Relaxed structures from a DFT study of interstitial H in amorphous In-Ga-Zn oxide (In:Ga:Zn = 4:1:1)

They can include metastable forms and reference structures, such as a clean host or a free molecule. Learned potentials proposed many of the starting structures, and made any amorphous part.

A periodic cell (Ga12HIn48O102Zn12, charge +1), relaxed in HSE06:
175
Lattice="13.1745 0 0 0 13.1745 0 0 0 13.1745" pbc="T T T"
O 7.025 9.444 0.085
In 7.739 0.342 0.176
In 10.272 3.774 0.23
Zn 3.645 8.681 0.377
In 5.698 11.061 0.38
O 1.242 12.682 0.427
Ga 2.931 0.177 0.477
Ga 10.954 7.17 0.478
O 7.776 6.542 0.565
O 12.767 7.239 0.664
O 1.376 3.471 0.799
Ga 10.738 10.701 0.844
O 4.895 7.138 0.856
Ga 6.601 7.905 0.912
O 6.247 1.788 1.113
O 12.655 10.366 1.077
In 0.534 5.43 1.203
Zn 12.965 2.533 1.333
O 2.128 9.677 1.318
O 8.964 1.574 1.381
O 3.485 1.676 1.399
O 4.077 12.23 1.417
O 11.257 12.43 1.431
O 3.823 4.723 1.569
O 7.011 12.253 1.733
O 11.976 4.304 1.761
O 4.815 9.751 1.898
O 9.211 4.277 1.963
O 10.155 7.245 2.129
In 0.436 8.639 2.091
In 0.063 12.347 2.099
Zn 5.404 0.343 2.212
In 7.589 2.972 2.202
Ga 2.875 3.208 2.182
O 9.69 10.195 2.312
O 1.527 6.754 2.398
Ga 3.238 10.821 2.406
In 10.472 0.795 2.509
In 5.132 5.921 2.615
In 8.416 6.224 2.579
O 12.665 1.175 2.688
O 6.802 7.708 2.77
Zn 8.319 11.464 2.982
O 6.817 4.88 3.18
O 1.808 11.985 3.181
Ga 10.293 8.73 3.252
O 1.503 3.219 3.484
In 10.79 4.244 3.518
O 12.091 8.741 3.49
In 5.584 9.213 3.745
O 4.154 3.267 3.841
O 4.23 7.425 3.792
O 10.284 2.27 3.986
Ga 2.332 7.115 3.953
O 9.541 12.764 4.05
O 4.896 0.4 4.084
O 7.168 2.339 4.146
O 1.522 8.72 4.266
O 3.947 10.78 4.25
O 7 10.753 4.336
O 9.391 5.519 4.434
In 13.113 2.081 4.54
Ga 5.377 2.152 4.614
O 9.235 8.38 4.69
In 2.791 12.876 4.788
O 12.353 3.991 4.878
In 2.591 3.807 5.132
In 8.842 1.395 5.23
O 2.735 5.848 5.178
Zn 12.706 8.594 5.296
In 7.712 4.691 5.362
Zn 2.497 9.947 5.36
In 5.842 12.123 5.504
O 12.542 0.336 5.564
In 10.882 12.156 5.62
O 1.806 1.372 5.703
In 4.677 6.725 5.747
O 6.033 8.448 5.74
In 8.004 9.564 5.871
O 11.881 10.381 5.953
O 5.873 5.155 6.125
Zn 9.779 7.04 6.089
O 7.248 0.339 6.24
Zn 12.24 5.211 6.305
O 1.68 11.588 6.285
O 5.187 2.357 6.433
O 11.748 7.151 6.357
O 8.388 3.066 6.529
O 4.156 12.931 6.485
O 9.306 11.055 6.611
O 9.914 0.464 6.866
O 0.947 8.676 6.952
Ga 0.515 0.562 7.094
O 2.693 3.66 7.141
O 8.516 5.816 7.106
O 3.617 9.842 7.084
O 6.62 10.841 7.212
In 0.137 10.583 7.399
In 3.472 1.788 7.474
O 0.608 5.504 7.544
O 3.702 7.202 7.451
O 9.032 8.517 7.484
In 6.842 2.092 7.616
In 5.521 9.094 7.74
In 3.153 11.77 7.837
In 8.169 12.403 7.824
O 12.783 2.02 7.899
O 11.323 4.713 7.992
Zn 6.23 5.4 8.028
Ga 2.53 8.53 8
In 9.342 4.276 8.237
In 12.884 7.318 8.221
O 12.702 12.432 8.183
O 2.035 0.429 8.314
In 2.635 5.443 8.303
In 10.223 10.056 8.267
In 11.007 1.071 8.48
O 6.453 7.321 8.562
In 13.085 3.883 8.807
O 12.132 9.39 8.777
O 6.929 3.721 8.981
O 7.11 0.611 9.08
In 8.487 7.43 9.148
O 1.931 10.088 9.095
O 9.573 2.428 9.163
O 4.547 5.338 9.213
O 1.755 7.306 9.203
O 9.698 11.91 9.217
O 4.177 1.85 9.474
O 4.611 9.047 9.615
O 4.165 12.161 9.623
O 1.678 4.314 9.834
H 1.31 9.833 9.821
O 9.25 5.66 9.969
Zn 13.028 12.273 10.103
O 9.726 9.069 10.156
In 5.142 3.681 10.328
O 12.375 7.008 10.336
In 2.489 0.659 10.412
In 5.273 7.187 10.386
In 5.566 0.301 10.549
O 11.671 0.608 10.453
In 3.516 10.484 10.635
In 8.197 2.298 10.681
O 12.113 3.773 10.715
Zn 11.124 5.514 10.729
In 11.788 9.025 10.935
O 1.619 11.942 10.923
O 7.516 7.676 11.07
In 1.382 7.188 11.223
In 10.195 12.341 11.207
O 0.963 1.811 11.31
Ga 12.284 2.069 11.403
O 6.206 2.155 11.385
O 0.768 9.155 11.432
O 12.014 11.141 11.375
O 5.859 5.461 11.567
O 8.958 0.705 11.734
O 3.529 7.389 11.732
In 1.73 3.671 11.798
In 8.009 5.693 11.858
O 3.817 3.651 12.03
In 8.658 9.265 11.998
O 3.773 0.632 12.063
O 6.407 12.399 12.115
O 8.601 3.721 12.154
O 1.638 5.649 12.541
O 4.019 10.284 12.516
O 10.441 5.757 12.599
In 0.782 10.865 12.616
O 9.422 11.156 12.727
In 3.999 5.619 12.81
O 10.605 8.789 12.804
Zn 4.817 2.218 13
O 11.632 2.227 13.095

A periodic cell (Ga12HIn48O102Zn12, charge +1), relaxed in r2SCAN:
175
Lattice="13.1745 0 0 0 13.1745 0 0 0 13.1745" pbc="T T T"
O 7.087 9.487 0.114
In 7.779 0.345 0.185
In 10.292 3.701 0.248
Zn 3.651 8.691 0.289
In 5.689 11.063 0.307
O 1.214 12.739 0.419
Ga 2.912 0.218 0.457
Ga 10.777 7.122 0.459
O 7.872 6.584 0.554
O 1.44 3.255 0.673
O 4.92 7.171 0.774
Ga 6.637 7.917 0.856
Ga 10.765 10.707 0.873
O 6.271 1.809 1.068
O 12.537 7.034 1.211
O 2.159 9.781 1.221
O 12.663 10.354 1.192
Zn 13.019 2.437 1.317
O 4.095 12.237 1.329
O 9.005 1.644 1.399
O 11.281 12.459 1.388
O 3.566 1.635 1.465
O 3.972 4.675 1.505
In 0.776 5.182 1.49
O 7.013 12.276 1.728
O 12.02 4.215 1.776
O 4.813 9.748 1.847
O 9.238 4.307 1.99
H 12.157 6.931 2.105
In 0.082 12.373 2.12
Zn 5.377 0.384 2.166
In 7.559 3.034 2.158
Ga 3.008 3.214 2.192
O 10.139 7.245 2.184
In 0.563 8.76 2.202
O 1.658 6.856 2.334
O 9.741 10.218 2.369
Ga 3.298 10.866 2.373
In 10.498 0.802 2.5
In 5.143 6.001 2.57
In 8.397 6.25 2.642
O 6.784 7.71 2.732
O 12.701 1.181 2.759
Zn 8.306 11.466 2.96
O 1.522 3.798 3.169
O 6.796 4.892 3.157
O 1.853 11.985 3.155
Ga 10.319 8.741 3.303
In 10.814 4.269 3.513
O 12.125 8.658 3.583
In 5.584 9.236 3.722
O 4.246 7.453 3.792
O 4.03 3.208 3.904
O 4.914 0.441 4.044
Ga 2.359 7.159 3.967
O 9.535 12.776 4.023
O 10.467 2.24 4.102
O 1.623 8.832 4.146
O 7.185 2.421 4.156
O 4.04 10.855 4.205
O 7.025 10.747 4.309
O 9.399 5.491 4.481
Ga 5.366 2.182 4.62
In 12.73 2.031 4.713
O 9.216 8.326 4.682
In 2.74 13.014 4.742
O 12.444 4.076 4.87
In 2.333 3.83 5.089
In 8.83 1.365 5.226
O 2.698 5.884 5.203
In 7.691 4.609 5.343
Zn 2.514 10.058 5.289
Zn 12.654 8.612 5.418
In 5.786 12.11 5.448
O 1.657 1.551 5.488
O 12.52 0.18 5.593
In 10.832 12.088 5.631
In 4.681 6.7 5.736
O 6.083 8.409 5.702
In 7.979 9.527 5.86
O 5.869 5.126 6.115
Zn 9.731 6.997 6.122
O 7.215 0.327 6.219
O 11.799 10.325 6.196
O 1.651 11.701 6.201
Zn 12.185 5.237 6.338
O 5.224 2.427 6.434
O 11.688 7.152 6.408
O 4.118 13.041 6.438
O 8.429 3.025 6.539
O 9.244 11.035 6.578
O 0.965 8.674 6.85
O 9.898 0.438 6.851
O 3.695 9.878 6.873
Ga 0.51 0.516 7.096
O 2.595 3.683 7.129
O 8.452 5.779 7.132
O 6.576 10.861 7.196
O 3.717 7.266 7.423
In 3.497 1.863 7.454
O 0.597 5.51 7.517
O 9.059 8.5 7.473
In 0.249 10.584 7.508
In 6.855 2.066 7.626
In 5.501 9.087 7.688
O 12.736 2.035 7.766
In 3.186 11.773 7.774
In 8.146 12.367 7.819
O 11.312 4.706 8.016
Zn 6.325 5.431 7.994
Ga 2.58 8.662 7.989
O 2.042 0.498 8.233
In 2.64 5.526 8.243
In 12.924 7.341 8.232
In 10.322 10.038 8.185
O 12.708 12.444 8.242
In 9.328 4.236 8.257
In 11.016 0.973 8.494
O 6.471 7.361 8.559
In 13.113 3.87 8.789
O 12.198 9.351 8.835
O 1.982 10.31 8.838
O 6.993 3.722 8.977
O 7.141 0.589 9.098
O 4.575 5.34 9.131
O 9.616 2.384 9.185
O 1.754 7.417 9.155
In 8.514 7.457 9.173
O 9.77 11.919 9.176
O 4.207 1.885 9.439
O 4.423 9.02 9.491
O 4.111 12.21 9.642
O 1.604 4.619 9.918
O 9.251 5.649 9.985
O 9.773 9.081 10.149
Zn 13.07 12.203 10.146
In 5.172 3.696 10.287
O 12.392 6.939 10.349
In 5.225 7.2 10.322
In 2.523 0.624 10.359
In 5.566 0.281 10.544
O 11.71 0.554 10.471
In 3.284 10.462 10.55
In 8.217 2.27 10.688
O 12.114 3.736 10.696
Zn 11.135 5.463 10.689
In 11.859 8.99 10.957
O 1.631 11.909 10.999
O 0.982 1.849 11.102
O 7.514 7.698 11.082
In 1.375 7.042 11.164
In 10.235 12.306 11.209
Ga 12.309 2.034 11.384
O 6.216 2.148 11.368
O 12.057 11.101 11.44
O 5.877 5.46 11.523
O 3.508 7.327 11.658
O 9.028 0.704 11.765
In 1.709 3.691 11.78
In 8.011 5.674 11.845
O 0.683 8.925 11.799
O 3.818 3.645 11.974
In 8.682 9.283 11.975
O 3.769 0.68 12.059
O 6.468 12.401 12.089
O 8.58 3.687 12.206
O 4.088 10.215 12.363
O 10.456 5.695 12.579
O 1.609 5.646 12.703
In 0.836 10.799 12.695
In 4.011 5.605 12.77
O 10.633 8.759 12.835
O 9.447 11.15 12.759
Zn 4.838 2.24 12.955
O 11.67 2.159 13.091

A periodic cell (Ga12HIn48O102Zn12, charge +1), relaxed in HSE06:
175
Lattice="13.1745 0 0 0 13.1745 0 0 0 13.1745" pbc="T T T"
O 7.107 9.479 0.119
In 7.77 0.324 0.195
In 10.317 3.754 0.228
Zn 3.666 8.71 0.323
In 5.697 11.047 0.3
Ga 2.928 0.215 0.443
O 1.235 12.726 0.424
Ga 10.804 7.143 0.467
O 7.817 6.518 0.555
O 1.437 3.284 0.665
O 4.925 7.176 0.767
Ga 6.649 7.908 0.849
Ga 10.785 10.726 0.898
O 6.278 1.8 1.062
O 12.534 7.052 1.244
O 2.166 9.788 1.245
O 12.68 10.366 1.201
Zn 13.01 2.471 1.32
O 4.1 12.232 1.318
O 3.565 1.648 1.431
O 8.977 1.566 1.444
O 11.311 12.462 1.436
O 3.987 4.691 1.496
In 0.782 5.199 1.477
O 7.011 12.249 1.722
O 12.026 4.247 1.785
O 4.83 9.753 1.847
O 9.249 4.257 1.972
H 12.163 6.966 2.139
In 0.111 12.399 2.123
Zn 5.386 0.365 2.164
In 7.573 2.993 2.17
Ga 3.019 3.224 2.169
O 10.09 7.271 2.157
In 0.569 8.776 2.223
O 1.665 6.87 2.308
O 9.757 10.226 2.382
Ga 3.31 10.873 2.38
In 10.497 0.788 2.529
In 5.175 6.001 2.553
In 8.398 6.202 2.604
O 6.795 7.694 2.724
O 12.707 1.198 2.76
Zn 8.304 11.461 2.977
O 6.803 4.866 3.137
O 1.55 3.821 3.154
O 1.866 12.009 3.164
Ga 10.307 8.733 3.306
In 10.811 4.239 3.511
O 12.115 8.624 3.576
In 5.594 9.223 3.719
O 4.269 7.432 3.782
O 4.043 3.177 3.886
Ga 2.379 7.151 3.936
O 4.92 0.419 4.046
O 10.458 2.225 4.106
O 9.546 12.768 4.055
O 7.184 2.394 4.153
O 1.623 8.808 4.156
O 4.04 10.818 4.197
O 7.016 10.738 4.326
O 9.39 5.472 4.438
Ga 5.372 2.158 4.62
In 12.748 2.024 4.709
O 9.236 8.356 4.719
In 2.727 13.012 4.765
O 12.424 4.051 4.867
In 2.376 3.829 5.056
In 8.829 1.359 5.237
O 2.71 5.881 5.17
In 7.701 4.618 5.339
Zn 2.52 10.043 5.297
Zn 12.633 8.615 5.425
O 1.652 1.549 5.473
In 5.788 12.109 5.456
O 12.507 0.203 5.621
In 4.667 6.705 5.737
O 6.074 8.413 5.711
In 10.834 12.096 5.662
In 7.977 9.537 5.879
O 5.881 5.152 6.09
Zn 9.728 7.02 6.149
O 7.223 0.312 6.222
O 11.818 10.346 6.183
O 1.654 11.686 6.203
Zn 12.188 5.232 6.335
O 5.226 2.393 6.436
O 11.689 7.149 6.429
O 4.111 13.018 6.431
O 8.412 3.024 6.527
O 9.253 11.031 6.608
O 9.895 0.439 6.873
O 0.964 8.678 6.878
O 3.693 9.873 6.892
Ga 0.493 0.521 7.121
O 2.623 3.688 7.082
O 8.456 5.768 7.102
O 6.582 10.849 7.202
O 3.69 7.244 7.417
In 3.495 1.873 7.457
O 0.578 5.511 7.538
O 9.038 8.509 7.51
In 0.248 10.582 7.51
In 6.861 2.066 7.626
In 5.498 9.092 7.687
O 12.731 2.025 7.813
In 3.174 11.771 7.773
In 8.142 12.366 7.825
O 11.294 4.651 7.981
Zn 6.329 5.438 7.976
Ga 2.591 8.66 8.02
O 2.047 0.507 8.225
In 2.615 5.503 8.232
In 12.936 7.355 8.232
In 10.306 10.044 8.214
O 12.717 12.434 8.249
In 9.313 4.247 8.253
In 10.995 1.014 8.504
O 6.463 7.371 8.591
In 13.086 3.872 8.793
O 12.183 9.363 8.829
O 1.982 10.317 8.849
O 6.962 3.731 8.951
O 7.11 0.576 9.076
O 4.549 5.327 9.11
O 9.56 2.389 9.173
O 1.756 7.397 9.173
In 8.505 7.49 9.216
O 9.74 11.911 9.196
O 4.188 1.89 9.438
O 4.375 9.005 9.465
O 4.112 12.215 9.632
O 1.618 4.516 9.87
O 9.247 5.665 9.963
O 9.784 9.111 10.166
Zn 13.066 12.217 10.151
In 5.163 3.695 10.266
O 12.393 6.963 10.337
In 5.132 7.158 10.261
In 2.519 0.637 10.354
In 5.565 0.283 10.539
O 11.686 0.576 10.469
In 3.294 10.485 10.548
In 8.222 2.272 10.716
O 12.086 3.738 10.681
Zn 11.13 5.488 10.688
In 11.86 9.011 10.949
O 1.637 11.921 11.004
O 0.982 1.845 11.136
O 7.588 7.703 11.123
In 1.367 7.082 11.182
In 10.229 12.312 11.206
O 6.216 2.158 11.339
Ga 12.31 2.048 11.385
O 12.058 11.118 11.439
O 5.868 5.483 11.479
O 3.496 7.296 11.648
O 9 0.686 11.768
In 1.724 3.696 11.771
In 7.99 5.68 11.826
O 0.672 8.95 11.798
O 3.768 0.682 12.04
O 3.829 3.665 11.966
In 8.717 9.292 12.001
O 6.445 12.411 12.097
O 8.615 3.714 12.178
O 4.108 10.194 12.344
O 10.483 5.722 12.583
O 1.568 5.646 12.668
In 0.821 10.813 12.694
In 4.034 5.61 12.765
O 10.658 8.765 12.828
O 9.484 11.155 12.768
Zn 4.843 2.236 12.943
O 11.662 2.2 13.085

A periodic cell (Ga12HIn48O102Zn12, charge +1), relaxed in r2SCAN:
175
Lattice="13.1745 0 0 0 13.1745 0 0 0 13.1745" pbc="T T T"
O 7.012 9.439 0.08
In 7.764 0.337 0.17
In 10.243 3.677 0.271
Zn 3.604 8.646 0.267
In 5.66 11.04 0.312
O 1.212 12.671 0.4
Ga 2.9 0.171 0.469
Ga 10.951 7.117 0.509
O 7.765 6.564 0.585
O 12.758 7.136 0.743
O 1.389 3.336 0.805
O 4.848 7.138 0.847
Ga 10.729 10.652 0.831
Ga 6.556 7.912 0.913
O 6.254 1.784 1.102
O 12.64 10.312 1.114
O 2.107 9.662 1.245
Zn 12.975 2.421 1.318
In 0.533 5.316 1.339
O 3.514 1.621 1.45
O 9.003 1.649 1.356
O 4.078 12.204 1.357
O 11.226 12.408 1.372
O 3.861 4.66 1.575
O 7.009 12.259 1.723
O 11.963 4.183 1.79
O 4.797 9.711 1.848
O 9.198 4.312 2
In 0.443 8.584 2.122
In 0.039 12.28 2.078
Zn 5.382 0.335 2.176
In 7.555 3.018 2.175
Ga 2.884 3.167 2.208
O 10.196 7.199 2.188
O 9.67 10.169 2.308
Ga 3.246 10.8 2.346
In 10.478 0.777 2.489
O 1.517 6.679 2.493
In 5.082 5.94 2.647
In 8.394 6.266 2.62
O 12.672 1.102 2.696
O 6.752 7.707 2.777
Zn 8.313 11.451 2.952
O 1.821 11.948 3.134
O 6.787 4.896 3.189
Ga 10.302 8.725 3.265
O 1.448 3.279 3.453
In 10.772 4.269 3.545
O 12.092 8.819 3.55
In 5.553 9.225 3.746
O 4.103 3.25 3.875
O 4.201 7.43 3.861
O 10.395 2.249 4.019
Ga 2.311 7.087 4.043
O 9.544 12.759 4.035
O 4.916 0.421 4.053
O 7.187 2.411 4.166
O 1.546 8.742 4.183
O 3.998 10.829 4.177
O 7.011 10.745 4.311
In 13.033 2.102 4.522
O 9.363 5.517 4.495
Ga 5.38 2.165 4.604
O 9.201 8.333 4.661
In 2.776 12.917 4.735
O 12.372 4.056 4.901
In 8.871 1.401 5.223
In 2.514 3.757 5.172
Zn 2.492 10.014 5.22
In 7.654 4.633 5.338
O 2.728 5.816 5.275
Zn 12.678 8.648 5.348
In 5.849 12.129 5.46
O 12.549 0.359 5.602
In 10.895 12.163 5.633
O 1.81 1.439 5.651
In 4.671 6.759 5.835
O 6.07 8.431 5.752
In 8.007 9.553 5.85
Zn 9.725 6.994 6.078
O 7.248 0.363 6.22
O 5.839 5.147 6.153
O 11.827 10.376 6.155
O 1.694 11.605 6.165
Zn 12.263 5.251 6.328
O 11.696 7.157 6.34
O 5.196 2.42 6.422
O 8.428 3.062 6.543
O 4.174 12.975 6.453
O 9.278 11.068 6.57
O 3.73 9.802 6.836
O 9.923 0.475 6.869
O 0.902 8.662 6.856
Ga 0.529 0.633 7.113
O 2.559 3.59 7.228
O 8.451 5.798 7.159
O 6.623 10.892 7.208
In 3.512 1.757 7.461
O 3.577 7.191 7.532
O 9.065 8.508 7.46
In 0.237 10.625 7.481
In 6.85 2.089 7.608
O 0.655 5.611 7.613
Ga 2.531 8.677 7.832
In 5.562 9.153 7.755
In 3.2 11.732 7.757
In 8.191 12.41 7.817
O 12.8 2.098 7.928
O 11.352 4.835 8.037
Zn 6.357 5.412 8.024
In 9.374 4.262 8.248
In 12.772 7.359 8.213
In 10.298 10.062 8.195
O 12.708 12.489 8.21
O 2.05 0.427 8.269
In 2.697 5.397 8.268
In 11.053 1.004 8.505
O 6.449 7.349 8.552
O 12.176 9.376 8.83
O 2.009 10.3 8.799
In 13.108 3.967 8.86
O 7.004 3.703 9.001
O 7.162 0.624 9.094
O 9.681 2.436 9.206
O 4.601 5.301 9.157
In 8.508 7.439 9.15
O 9.78 11.932 9.183
O 1.575 7.813 9.317
O 4.21 1.87 9.457
O 4.553 9.065 9.57
O 4.144 12.188 9.623
H 1.313 8.656 9.755
O 1.594 4.832 10.044
O 9.249 5.645 9.993
O 9.749 9.065 10.142
Zn 13.059 12.197 10.126
In 5.202 3.671 10.331
In 2.525 0.599 10.372
O 12.354 6.936 10.362
In 5.249 7.197 10.363
In 5.578 0.271 10.537
O 11.725 0.559 10.486
In 3.315 10.463 10.545
In 8.221 2.274 10.662
O 12.153 3.786 10.754
Zn 11.088 5.477 10.77
In 11.814 8.989 10.979
O 1.624 11.894 10.962
O 1.003 1.881 11.125
O 7.502 7.668 11.064
In 10.232 12.307 11.218
In 1.284 6.915 11.261
O 6.225 2.118 11.398
Ga 12.312 2.051 11.38
O 12.044 11.093 11.413
O 5.873 5.445 11.557
O 0.759 8.966 11.579
O 9.007 0.696 11.741
O 3.484 7.288 11.653
In 1.747 3.662 11.846
In 8.022 5.683 11.884
O 3.833 3.613 12.01
In 8.652 9.244 11.988
O 3.761 0.642 12.07
O 6.443 12.38 12.095
O 8.57 3.683 12.186
O 3.985 10.24 12.414
O 10.407 5.705 12.637
In 0.852 10.745 12.668
O 9.404 11.129 12.724
O 1.704 5.586 12.751
In 4.023 5.581 12.817
O 10.597 8.749 12.844
Zn 4.824 2.192 12.99
O 11.658 2.165 13.076

A periodic cell (Ga12HIn48O102Zn12, charge +1), relaxed in HSE06:
175
Lattice="13.1745 0 0 0 13.1745 0 0 0 13.1745" pbc="T T T"
O 7.038 9.431 0.087
In 7.757 0.321 0.182
In 10.254 3.721 0.249
Zn 3.612 8.66 0.289
In 5.674 11.025 0.306
O 1.228 12.66 0.401
Ga 2.913 0.165 0.462
Ga 10.952 7.13 0.512
O 7.722 6.514 0.575
O 1.384 3.367 0.818
O 4.853 7.139 0.838
O 12.751 7.145 0.76
Ga 6.564 7.904 0.906
Ga 10.746 10.677 0.859
O 6.26 1.77 1.106
O 12.652 10.334 1.114
Zn 12.956 2.459 1.327
In 0.531 5.339 1.328
O 2.115 9.667 1.262
O 4.085 12.196 1.346
O 3.506 1.631 1.424
O 8.988 1.582 1.383
O 11.252 12.417 1.425
O 3.871 4.674 1.577
O 7.015 12.232 1.72
O 11.961 4.221 1.799
O 4.819 9.716 1.847
O 9.198 4.272 1.979
In 0.447 8.59 2.114
In 0.065 12.313 2.081
Zn 5.401 0.305 2.181
In 7.578 2.966 2.197
Ga 2.893 3.173 2.196
O 10.13 7.224 2.153
O 9.69 10.181 2.325
Ga 3.254 10.802 2.348
In 10.475 0.771 2.527
O 1.534 6.692 2.462
In 5.113 5.941 2.632
In 8.385 6.215 2.584
O 12.67 1.132 2.71
O 6.759 7.69 2.767
Zn 8.318 11.449 2.974
O 1.834 11.981 3.134
O 6.792 4.871 3.188
Ga 10.291 8.714 3.264
O 1.489 3.272 3.475
In 10.766 4.241 3.545
O 12.085 8.739 3.515
In 5.564 9.217 3.742
O 4.221 7.416 3.849
O 4.131 3.221 3.861
O 10.317 2.255 4.008
Ga 2.328 7.086 4.011
O 4.925 0.388 4.063
O 9.558 12.756 4.075
O 7.183 2.361 4.161
O 1.537 8.721 4.197
O 3.983 10.789 4.164
O 7.006 10.742 4.336
In 13.106 2.108 4.526
O 9.358 5.507 4.457
Ga 5.39 2.133 4.607
O 9.223 8.367 4.695
In 2.791 12.895 4.752
O 12.354 4.021 4.896
In 8.864 1.394 5.246
In 2.585 3.77 5.155
O 2.741 5.819 5.243
Zn 2.492 9.996 5.234
In 7.663 4.658 5.345
Zn 12.691 8.657 5.32
In 5.867 12.127 5.489
O 12.54 0.412 5.624
O 1.834 1.415 5.661
In 10.913 12.176 5.662
In 4.662 6.774 5.832
O 6.061 8.44 5.756
In 8.02 9.569 5.872
O 11.912 10.421 6.044
O 5.842 5.174 6.134
Zn 9.733 7.012 6.088
O 7.265 0.347 6.242
O 1.709 11.601 6.171
Zn 12.264 5.242 6.317
O 11.709 7.157 6.345
O 5.199 2.382 6.425
O 8.4 3.066 6.534
O 4.183 12.946 6.461
O 9.321 11.056 6.616
O 9.93 0.475 6.904
O 0.914 8.677 6.878
O 3.735 9.805 6.857
Ga 0.532 0.638 7.122
O 8.461 5.796 7.13
O 2.599 3.598 7.193
O 6.65 10.876 7.22
In 3.51 1.755 7.462
O 3.546 7.175 7.516
O 9.033 8.512 7.497
In 0.226 10.629 7.461
In 6.851 2.089 7.615
O 0.64 5.613 7.625
In 5.567 9.156 7.755
In 3.188 11.732 7.766
In 8.204 12.412 7.836
Ga 2.546 8.688 7.86
O 12.832 2.105 7.968
O 11.334 4.772 7.996
Zn 6.322 5.407 8.016
In 9.354 4.273 8.24
In 12.791 7.389 8.191
O 12.709 12.489 8.199
O 2.057 0.43 8.274
In 2.677 5.384 8.257
In 10.246 10.05 8.271
In 11.065 1.085 8.497
O 6.433 7.346 8.566
O 12.148 9.394 8.803
O 2.004 10.314 8.81
In 13.086 3.992 8.869
O 6.965 3.71 8.983
O 7.138 0.619 9.086
O 9.624 2.44 9.184
O 4.569 5.297 9.156
In 8.482 7.442 9.174
O 9.705 11.879 9.239
O 1.571 7.832 9.332
O 4.186 1.875 9.458
O 4.514 9.049 9.542
O 4.149 12.191 9.623
H 1.304 8.671 9.766
O 1.584 4.809 10.033
O 9.233 5.652 9.975
Zn 13.051 12.207 10.11
O 9.756 9.039 10.169
In 5.184 3.671 10.32
O 12.357 6.95 10.33
In 5.2 7.18 10.338
In 2.52 0.609 10.374
In 5.576 0.273 10.54
O 11.7 0.582 10.471
In 3.326 10.48 10.543
In 8.217 2.268 10.678
O 12.112 3.783 10.729
Zn 11.076 5.502 10.761
In 11.817 8.991 10.972
O 1.622 11.907 10.962
O 1.001 1.892 11.149
O 7.518 7.671 11.08
In 10.226 12.318 11.221
In 1.282 6.925 11.252
O 6.218 2.128 11.376
Ga 12.309 2.064 11.376
O 12.042 11.102 11.394
O 5.855 5.455 11.53
O 3.473 7.263 11.643
O 0.739 8.968 11.589
O 8.983 0.685 11.745
In 1.757 3.668 11.85
In 7.99 5.68 11.865
O 3.834 3.628 12.012
In 8.678 9.239 12.009
O 3.756 0.644 12.059
O 6.424 12.393 12.108
O 8.593 3.702 12.155
O 4.024 10.214 12.389
O 10.422 5.721 12.633
O 1.677 5.588 12.727
In 0.817 10.763 12.65
O 9.442 11.127 12.731
In 4.022 5.586 12.818
O 10.615 8.747 12.83
Zn 4.828 2.188 12.989
O 11.654 2.21 13.066
